Relaxed structures: amorphous Sb55P15Te23S7

A learned potential made each cell by melting and quenching, and DFT then relaxed it at 0 K.

A cell of the glass, with its volume free (15 P, 7 S, 55 Sb and 23 Te atoms), relaxed in r2SCAN+rVV10:
100
Lattice="14.5787 0 0 0 14.5787 0 0 0 14.5787" pbc="T T T"
Sb 14.002 4.218 0.027
Sb 13.682 7.144 0.124
P 12.795 10.791 0.113
P 2.197 7.757 0.398
P 13.065 14.181 0.576
Sb 11.185 4.467 0.869
Te 3.525 3.791 1.047
Sb 2.085 0.523 1.311
P 11.846 12.389 1.289
Te 7.598 12.456 1.271
Sb 5.008 14.07 1.28
Te 7.716 5.087 1.437
Sb 9.505 9.082 2.007
Te 10.625 1.413 2.237
Sb 3.629 11.284 2.249
Sb 1.062 12.558 2.177
Sb 6.737 9.92 2.257
Sb 3.34 8.417 2.565
Sb 0.525 4.312 2.697
Sb 5.096 5.518 2.905
Te 13.214 7.563 3.008
Sb 7.696 2.778 3.173
Te 0.442 1.594 3.368
Sb 12.874 11.299 3.381
Sb 9.207 6.735 3.745
Sb 12.574 4.953 3.941
Sb 8.663 13.17 3.941
Sb 5.735 0.244 4.018
P 4.115 2.249 4.158
Sb 10.213 10.66 4.343
P 5.681 3.709 4.605
S 6.876 7.174 4.573
Sb 1.417 8.099 4.658
Sb 11.05 2.102 4.891
Sb 4.337 12.516 4.946
Sb 12.838 13.723 4.872
S 8.998 3.499 5.142
Te 2.661 5.558 5.17
Sb 6.934 11.275 5.351
Te 0.912 13.399 5.842
Te 3.731 9.335 6.02
Te 10.703 8.06 6.058
Sb 3.136 1.636 6.537
Te 9.549 0.226 6.682
Sb 13.579 5.261 6.699
Sb 6.916 6.538 7.012
Sb 11.364 12.665 7.098
Te 5.458 0.242 7.276
Sb 4.013 6.814 7.521
Sb 14.058 9.737 7.49
Sb 1.926 11.225 7.467
Sb 13.673 2.303 7.574
Sb 10.878 5.638 7.63
Sb 6.578 3.702 7.867
Sb 7.758 11.903 8.062
Te 3.798 3.672 8.38
Te 0.515 7.242 8.377
Sb 8.445 9.117 8.467
Sb 13.655 13.896 8.498
Sb 11.177 2.569 9.103
Sb 5.068 11.224 9.084
S 4.94 8.74 9.468
Te 0.625 3.185 9.741
Sb 10.937 9.459 9.845
S 8.53 5.438 9.903
Te 1.925 14.524 9.89
P 6.438 5.268 9.955
Sb 13.88 11.163 10.082
P 11.907 0.317 10.226
Sb 11.821 6.688 10.222
Sb 2.158 11.787 10.618
Sb 5.947 14.164 10.568
Sb 9.859 13.382 10.742
Sb 7.107 8.752 11.023
Sb 2.203 8.283 11.054
Sb 8.269 1.258 11.178
Sb 12.689 3.607 11.46
P 5.766 10.877 11.544
Te 2.16 5.501 11.74
P 12.919 1.01 12.036
Te 14.196 8.916 12.017
Te 6.088 3.886 12.073
Sb 9.538 6.352 12.067
Sb 4.397 1.474 12.178
S 6.98 12.445 12.187
Te 9.813 9.765 12.376
P 12.416 11.795 12.7
Sb 1.267 0.44 12.778
Te 10.059 3.601 12.897
P 10.677 13.102 13.136
Te 3.323 13.042 13.183
S 8.117 0.6 13.534
P 14.116 13.115 13.525
Sb 3.513 9.52 13.588
P 11.549 0.471 13.713
Sb 3.888 6.045 13.911
Te 6.152 8.537 14.411
Sb 6.157 1.823 14.469
S 11.187 6.841 14.481
P 0.427 11.387 14.509

A cell of the glass, with its volume free (15 P, 7 S, 55 Sb and 23 Te atoms), relaxed in r2SCAN+rVV10:
100
Lattice="14.5589 0 0 0 14.5589 0 0 0 14.5589" pbc="T T T"
Te 2.992 7.348 0.129
S 9.787 9.026 0.215
P 13.516 14.467 0.335
P 0.129 12.534 0.437
Sb 1.995 2.688 0.49
Te 6.846 1.568 0.914
Sb 3.955 13.238 0.85
P 11.349 11.929 0.954
Sb 12.526 4.558 1.439
Te 6.167 5.721 1.485
P 13.301 11.017 1.462
P 0.09 1.305 1.657
P 11.777 13.997 1.659
Te 14.07 6.885 1.873
Te 7.821 12.022 1.87
Te 4.499 9.545 2.124
P 1.502 12.809 2.14
Sb 3.62 1.183 2.367
Sb 7.462 8.056 2.527
Sb 11.758 8.598 2.628
Sb 8.133 3.855 2.725
Sb 9.836 6.319 2.73
P 13.224 2.544 2.834
Sb 8.794 14.446 3.054
P 1.289 0.194 3.159
Sb 5.309 12.081 3.199
P 0.917 11.213 3.481
P 13.276 11.482 3.605
P 12.578 13.589 3.677
Te 3.044 5.711 3.882
P 0.236 2.863 4.335
Sb 2.943 8.6 4.371
Te 9.526 10.491 4.473
Te 6.506 0.41 4.691
S 12.617 8.061 4.931
Te 10.189 2.781 4.971
Sb 6.326 4.222 4.97
Sb 11.39 5.504 5.119
Sb 0.547 5.303 5.232
Sb 7.004 7.063 5.212
Sb 10.452 13.1 5.153
Te 2.457 11.875 5.395
S 13.723 2.109 5.986
Te 2.99 1.65 6.111
Sb 5.239 9.179 6.058
Sb 0.478 14.518 6.27
Sb 11.1 9.267 6.556
Sb 9.384 6.691 6.893
Sb 8.401 3.702 6.963
Te 1.13 8.102 7.045
Sb 7.331 13.493 6.974
Sb 4.22 5.415 7.125
Te 13.462 11.567 7.052
Sb 1.746 3.902 7.514
Sb 4.719 12.696 7.938
Sb 6.565 1.506 8.242
Sb 3.727 8.05 8.276
Sb 1.356 10.817 8.368
S 11.447 4.05 8.477
Sb 11.856 0.287 8.82
Sb 3.735 0.739 8.8
Sb 12.766 7.671 8.853
Sb 0.132 0.889 8.991
Te 9.906 10.697 9.283
Te 5.729 4.583 9.413
Sb 13.603 4.931 9.489
Sb 12.523 12.116 9.676
Te 6.517 9.538 10.021
Sb 8.609 6.705 10.167
Sb 8.595 13.424 10.205
Sb 0.144 9.038 10.432
Te 0.95 13.135 10.382
S 7.369 1.129 10.511
Sb 10.013 4.13 10.497
Sb 5.896 12.26 10.554
Te 1.918 6.504 10.73
Sb 3.309 3.884 10.855
Sb 10.795 8.41 10.899
Te 11.186 0.985 11.464
Te 0.512 2.691 11.825
Sb 4.471 0.956 12.013
Sb 12.211 5.342 12.011
Te 3.051 10.731 12.082
Sb 4.866 8.513 12.309
P 7.12 3.884 12.38
Sb 8.468 9.854 12.798
Sb 7.5 6.358 12.949
Te 11.898 12.024 13.046
Sb 13.74 8.771 13.144
Sb 9.03 12.774 13.056
Sb 1.836 0.492 13.2
Sb 0.67 6.248 13.301
Sb 12.597 2.816 13.375
Sb 4.779 3.521 13.373
P 8.371 2.417 13.54
Sb 6.215 13.94 13.736
S 6.253 9.831 13.945
Sb 10.039 6.527 14.304
S 9.877 3.536 14.365
Sb 1.624 9.85 14.378

A cell of the glass, with its volume free (15 P, 7 S, 55 Sb and 23 Te atoms), relaxed in r2SCAN+rVV10:
100
Lattice="14.6019 0 0 0 14.6019 0 0 0 14.6019" pbc="T T T"
Sb 5.939 0.117 0.267
Te 5.663 9.809 0.255
Te 14.305 3.256 0.384
Sb 8.021 7.418 0.365
Sb 9.64 12.381 0.499
Te 9.746 2.04 0.667
Sb 13.245 11.812 0.675
P 9.698 5.561 0.964
P 11.2 8.731 1.062
Sb 1.471 14.222 1.133
P 6.646 3.769 1.642
Sb 3.701 1.328 1.737
S 11.587 13.407 1.652
P 9.592 10.1 1.858
Te 1.793 8.603 2.023
P 8.777 3.883 2.155
Sb 6.141 6.176 2.225
P 12.718 9.77 2.34
P 10.83 6.909 2.362
P 3.676 11.928 2.383
Sb 13.543 5.975 2.536
Sb 13.57 1.692 2.585
P 4.956 10.127 2.68
Te 7.283 0.457 2.777
S 1.272 5.063 3.13
Sb 1.374 11.166 3.194
P 11.044 10.79 3.397
S 6.713 11.159 3.359
Te 12.199 3.88 3.89
Sb 8.885 7.872 3.927
Sb 4.751 14.307 3.885
Sb 1.428 2.286 4.051
Sb 9.434 12.927 4.654
Sb 7.045 4.754 4.753
Sb 13.461 7.853 4.798
S 1.53 14.449 4.893
Sb 1.497 6.634 5.063
P 10.592 9.432 5.108
Sb 6.872 9.997 5.535
Te 9.57 2.131 5.601
Te 4.595 2.171 5.55
S 8.924 6.116 5.64
Te 2.504 10.37 5.628
Te 4.814 6.32 5.72
Sb 11.91 14.052 5.739
P 9.218 10.83 6.189
Sb 14.263 2.842 6.335
Te 12.994 11.412 6.285
Sb 7.664 14.588 6.315
Sb 12.163 6.242 6.798
Sb 3.027 0.163 6.865
P 0.981 4.947 6.972
Te 5.744 12.089 7.213
Sb 0.971 12.113 7.294
Sb 3.511 4.248 7.834
Sb 2.087 8.083 7.961
Sb 6.181 7.198 8.243
Te 10.628 8.145 8.186
P 11.271 14.452 8.196
Sb 9.934 2.066 8.391
Te 1.295 1.719 8.529
Te 7.148 4.469 8.524
Sb 14.361 6.498 8.668
Sb 8.943 13.4 8.661
Te 5.521 0.724 9.018
Te 12.102 3.7 9.125
P 6.029 10.362 9.055
Te 13.167 9.608 9.371
Sb 1.418 10.35 9.635
Sb 3.746 6.497 9.71
Sb 13.546 13.938 9.787
Sb 8.55 10.669 9.867
Sb 9.706 5.805 10.176
Sb 5.116 3.197 10.274
Sb 3.486 13.628 10.523
Te 7.555 7.88 10.937
Te 0.897 4.588 11.038
Sb 11.326 12.434 11.035
Sb 8.06 0.276 11.057
Sb 4.995 11.254 11.247
Sb 12.761 1.779 11.327
Te 0.839 12.79 11.853
Sb 2.595 2.285 11.979
S 9.121 4.109 12.053
Sb 13.4 8.623 12.09
Sb 2.646 8.42 12.221
Sb 7.593 12.191 12.184
Te 11.07 7.08 12.394
S 4.136 0.211 12.548
Sb 10.627 0.191 12.493
Sb 6.471 6.071 12.962
Sb 0.624 6.513 13.015
Sb 11.364 10.775 13.339
Sb 0.382 0.844 13.368
Sb 11.02 4.181 13.63
Sb 6.386 2.929 13.783
Te 3.64 3.816 14.103
Sb 1.22 10.069 14.217
Sb 4.244 7.347 14.37
Sb 3.181 12.228 14.495

A cell of the glass, with its volume free (15 P, 7 S, 55 Sb and 23 Te atoms), relaxed in r2SCAN+rVV10:
100
Lattice="14.5806 0 0 0 14.5806 0 0 0 14.5806" pbc="T T T"
P 6.102 4.411 0.024
Sb 1.703 2.776 0.109
Sb 6.06 8.636 0.084
S 3.821 7.42 0.486
Sb 10.852 8.7 0.677
Te 0.046 0.44 0.805
Sb 0.563 9.169 0.942
Sb 13.298 4.957 1.342
Sb 7.466 13.019 1.333
Sb 12.526 12.534 1.722
Sb 2.215 13.32 1.894
S 0.97 4.072 2.154
P 5.78 4.272 2.185
Te 4.536 2.096 2.316
Te 9.382 0.145 2.497
S 12.129 3.075 2.497
Te 8.561 6.588 2.594
Te 10.511 10.72 2.7
Sb 3.756 5.821 2.777
Sb 7.045 9.195 2.78
Sb 0.355 11.309 2.873
Sb 8.413 2.753 3.137
Te 5.509 11.942 3.175
Sb 14.093 1.818 3.341
Te 13.279 7.962 3.361
Sb 2.84 9.621 3.895
Te 12.508 14.112 4.148
Te 2.229 0.078 4.423
Sb 5.142 7.773 4.389
Sb 6.347 1.502 4.715
S 3.488 4.5 4.924
Sb 1.037 7.555 5.046
S 9.167 12.403 5.255
Sb 11.761 9.527 5.389
Sb 7.289 6.082 5.653
Sb 9.587 3.521 5.799
Sb 0.574 12.847 5.847
Sb 4.859 13.149 5.862
Sb 8.801 10.057 6.046
Sb 5.488 3.86 6.156
Te 10.994 6.895 6.196
Sb 2.891 11.051 6.371
Sb 12.2 2.54 6.639
P 10.296 13.339 6.729
Sb 13.638 5.053 6.791
Te 0.014 9.194 7.147
Te 8.2 1.592 7.271
P 12.082 12.077 7.278
Te 1.567 3.534 7.427
Sb 2.798 6.426 7.495
Sb 4.783 8.955 7.756
S 3.811 0.243 7.853
Sb 6.238 11.521 7.88
Sb 1.437 14.353 8.303
Sb 6.889 6.906 8.409
P 11.363 10.31 8.452
P 9.199 10.619 8.528
P 9.061 12.849 8.455
Sb 9.424 4.81 8.972
Sb 11.12 7.244 9.039
P 12.566 13.482 8.971
Sb 4.827 4.924 9.119
Sb 11.508 2.793 9.448
Sb 0.958 7.616 9.4
Sb 13.301 5.063 9.73
Sb 2.288 11.936 9.715
Sb 4.886 13.196 9.858
P 10.522 13.718 9.907
Te 6.445 2.246 9.988
P 13.594 11.9 10.147
Sb 1.445 4.06 10.206
Sb 3.486 9.059 10.397
P 11.88 10.604 10.609
Sb 8.922 7.833 10.986
P 10.263 11.971 11.199
Sb 13.174 0.637 11.263
P 8.682 5.253 11.393
Te 1.582 1.476 11.476
Te 5.015 6.716 11.506
Te 5.887 10.81 11.47
Sb 8.773 1.897 11.802
Te 4.371 2.378 12.005
P 10.765 5.152 12.121
P 13.807 12.854 12.127
S 11.173 7.227 12.219
Sb 7.711 13.792 12.19
Sb 1.787 12.795 12.463
Te 0.759 6.439 12.963
Sb 2.152 9.999 13.2
Sb 13.973 3.911 13.278
Te 11.504 1.045 13.514
Sb 3.482 5.421 13.557
Sb 10.173 12.868 13.628
Te 8.838 10.011 13.707
Te 12.993 10.143 13.974
Sb 4.68 11.104 14.031
Sb 5.763 0.114 14.202
Sb 8.031 6.156 14.444
Sb 7.631 2.271 14.506
Te 10.321 4.429 14.52

A cell of the glass, with its volume free (15 P, 7 S, 55 Sb and 23 Te atoms), relaxed in r2SCAN+rVV10:
100
Lattice="14.551 0 0 0 14.551 0 0 0 14.551" pbc="T T T"
Te 12.466 1.994 0.14
P 8.712 11.529 0.087
Sb 10.719 4.37 0.163
Te 4.191 1.941 0.389
Sb 14.386 8.644 0.379
Te 0.725 11.289 0.646
Te 6.603 8.435 0.812
Te 8.245 1.642 1.037
S 12.512 5.891 0.968
Sb 2.819 6.101 1.401
Sb 1.476 3.543 1.685
Sb 11.57 9.772 1.927
Sb 6.441 5.283 2.444
Te 3.479 9.657 2.539
Sb 7.717 12.147 2.538
Sb 10.825 7.036 2.61
Sb 13.168 12.516 2.692
Te 0.399 0.307 2.785
Sb 9.564 14.404 2.784
Sb 4.706 0.258 2.946
Sb 1.171 8.009 2.942
Sb 12.665 1.893 3.162
Sb 6.598 2.399 3.202
Sb 13.846 4.59 3.288
S 4.236 5.682 3.428
Te 8.138 8.137 3.988
Sb 9.647 10.576 4.026
Sb 2.676 12.002 3.961
Te 9.881 3.852 4.313
Sb 0.134 10.793 4.443
Sb 2.873 2.003 4.451
S 11.615 12.978 4.727
Te 12.526 7.748 4.85
Sb 8.46 1.32 5.105
Te 6.001 13.602 5.43
Te 0.905 4.351 5.655
Sb 5.186 9.074 5.702
S 4.719 2.845 5.974
Sb 2.702 7.604 6.211
Te 2.097 0.047 6.365
Sb 12.853 1.561 6.397
Sb 9.643 7.342 6.41
Sb 13.245 12.443 6.52
Sb 3.788 11.458 6.605
Sb 11.314 3.961 6.752
Sb 13.485 5.885 7.144
Sb 4.787 0.837 7.354
Sb 9.185 10.089 7.443
Te 7.395 5.988 7.542
Te 1.516 9.82 7.519
Sb 12.364 9.914 7.621
Sb 8.838 13.823 7.738
Sb 6.48 8.609 8.242
Sb 0.406 2.226 8.319
P 3.641 6.379 8.286
Te 7.65 1.869 8.423
Sb 11.561 14.434 8.422
P 1.73 5.41 8.951
Te 11.302 7.213 9.149
Te 1.059 12.836 9.327
Sb 10.379 2.792 9.404
Te 13.287 4.113 9.678
S 12.317 11.066 9.847
Te 5.379 11.473 9.812
P 4.421 3.541 9.892
P 3.449 7.889 9.928
P 1.281 7.288 10.029
Sb 9.298 5.467 10.211
Sb 3.864 13.819 10.319
P 5.572 5.421 10.37
Sb 9.58 9.835 10.406
Sb 8.261 12.508 10.485
Sb 14.305 0.476 10.561
P 2.371 4 10.583
Sb 6.45 0.446 11.366
Sb 7.504 8.019 11.409
Sb 1.418 10.409 11.414
P 6.963 4.036 11.48
Sb 10.697 13.898 11.505
Sb 13.166 9.5 11.602
P 4.316 6.65 11.669
P 5.261 2.688 11.773
Te 9.441 1.744 12.009
P 0.926 6.655 12.102
P 2.677 5.313 12.335
Te 11.355 5.654 12.291
Sb 1.887 1.528 12.363
Sb 14.035 12.017 12.779
Sb 3.496 12.576 12.941
Sb 5.656 9.716 12.968
P 7.234 11.784 13.052
P 1.789 8.364 13.229
S 7.503 4.467 13.454
Sb 0.109 3.533 13.673
Sb 10.431 9.805 13.772
Sb 8.918 7.361 13.96
Sb 5.948 13.876 14.007
S 1.865 14.133 13.955
Te 10.475 13.302 14.321
Sb 5.165 4.587 14.484
